Relaxed structures: I4/mmm Mn3Ga(001) on Pm-3m LaMg(100)

1 cell of Mn3Ga(001) on 1 of LaMg(100), with [010] along [010]; the film is strained by +4.2% and +4.2% in the plane and −4.7% along its normal. The learned potential PET-MAD placed the film on the substrate, for up to three pairs of terminations. DFT then relaxed up to 6 Å on each side of the interface, with the rest of the substrate held and the rest of the film rigid, and the same atoms of each slab alone.

The interface (4 Ga, 3 La, 3 Mg and 12 Mn atoms), relaxed in r2SCAN+rVV10:
22
Lattice="3.9634 0 0 0 3.9634 0 0 0 38.4" pbc="T T F"
La 3.96 3.962 7.508
Mg 1.98 1.981 9.352
La 3.959 0.001 11.321
Mg 1.982 1.985 13.375
La 0.004 0.006 15.325
Mg 1.987 1.989 16.784
Mn 1.989 0.01 18.735
Mn 0.007 1.992 18.735
Ga 0.008 0.01 20.527
Mn 1.989 1.992 20.476
Mn 1.989 0.011 22.253
Mn 0.008 1.992 22.253
Mn 0.008 0.011 24.014
Ga 1.99 1.992 24.014
Mn 1.99 0.011 25.749
Mn 0.008 1.992 25.749
Ga 0.008 0.011 27.484
Mn 1.99 1.992 27.484
Mn 1.99 0.011 29.219
Mn 0.008 1.992 29.219
Mn 0.008 0.011 30.954
Ga 1.99 1.992 30.954

The strained slab of I4/mmm Mn3Ga(001) alone (4 Ga and 12 Mn atoms), relaxed in r2SCAN+rVV10:
16
Lattice="3.9634 0 0 0 3.9634 0 0 0 25.6" pbc="T T F"
Mn 1.99 0.011 6.645
Mn 0.008 1.993 6.645
Mn 1.99 1.993 8.398
Ga 0.008 0.011 8.482
Mn 1.99 0.011 10.183
Mn 0.008 1.993 10.183
Mn 0.008 0.011 11.932
Ga 1.99 1.993 11.932
Mn 1.99 0.011 13.668
Mn 0.008 1.993 13.668
Ga 0.008 0.011 15.403
Mn 1.99 1.993 15.403
Mn 1.99 0.011 17.137
Mn 0.008 1.993 17.137
Mn 0.008 0.011 18.872
Ga 1.99 1.993 18.872

The interface (4 Ga, 3 La, 3 Mg and 12 Mn atoms), relaxed in r2SCAN+rVV10:
22
Lattice="3.9634 0 0 0 3.9634 0 0 0 38.4" pbc="T T F"
Mg 1.984 1.974 6.98
La 0 3.959 8.954
Mg 1.984 1.979 10.938
La 0.012 3.927 12.874
Mg 2.013 1.912 14.734
La 0.049 3.832 16.799
Mn 2.977 2.554 19.27
Mn 1.018 0.586 19.365
Mn 2.998 0.57 21.091
Ga 1.005 2.559 21.129
Mn 1.011 0.569 22.849
Mn 2.99 2.55 22.851
Ga 2.989 0.569 24.614
Mn 1.007 2.551 24.614
Mn 1.007 0.569 26.349
Mn 2.989 2.551 26.349
Mn 2.989 0.569 28.084
Ga 1.007 2.551 28.084
Mn 1.007 0.569 29.819
Mn 2.989 2.551 29.819
Ga 2.989 0.569 31.554
Mn 1.007 2.551 31.554

The interface (4 Ga, 3 La, 3 Mg and 12 Mn atoms), relaxed in r2SCAN+rVV10:
22
Lattice="3.9634 0 0 0 3.9634 0 0 0 38.4" pbc="T T F"
La 3.96 3.962 7.556
Mg 1.98 1.981 9.4
La 3.959 0.001 11.368
Mg 1.975 1.98 13.395
La 3.954 3.961 15.371
Mg 1.972 1.978 16.828
Ga 1.971 3.96 18.639
Mn 3.953 1.978 18.692
Mn 1.971 1.978 20.439
Mn 3.952 3.959 20.43
Ga 3.952 1.977 22.248
Mn 1.97 3.959 22.216
Mn 1.97 1.977 23.98
Mn 3.952 3.959 23.98
Mn 3.952 1.977 25.715
Ga 1.97 3.959 25.715
Mn 1.97 1.977 27.45
Mn 3.952 3.959 27.45
Ga 3.952 1.977 29.185
Mn 1.97 3.959 29.185
Mn 1.97 1.977 30.92
Mn 3.952 3.959 30.92

The strained slab of I4/mmm Mn3Ga(001) alone (4 Ga and 12 Mn atoms), relaxed in r2SCAN+rVV10:
16
Lattice="3.9634 0 0 0 3.9634 0 0 0 25.6" pbc="T T F"
Mn 3.952 1.977 6.587
Ga 1.971 3.958 6.713
Mn 1.971 1.977 8.411
Mn 3.952 3.958 8.411
Ga 3.952 1.977 10.207
Mn 1.971 3.958 10.168
Mn 1.971 1.977 11.932
Mn 3.952 3.958 11.932
Mn 3.952 1.977 13.668
Ga 1.971 3.958 13.668
Mn 1.971 1.977 15.403
Mn 3.952 3.958 15.403
Ga 3.952 1.977 17.137
Mn 1.971 3.958 17.137
Mn 1.971 1.977 18.872
Mn 3.952 3.958 18.872
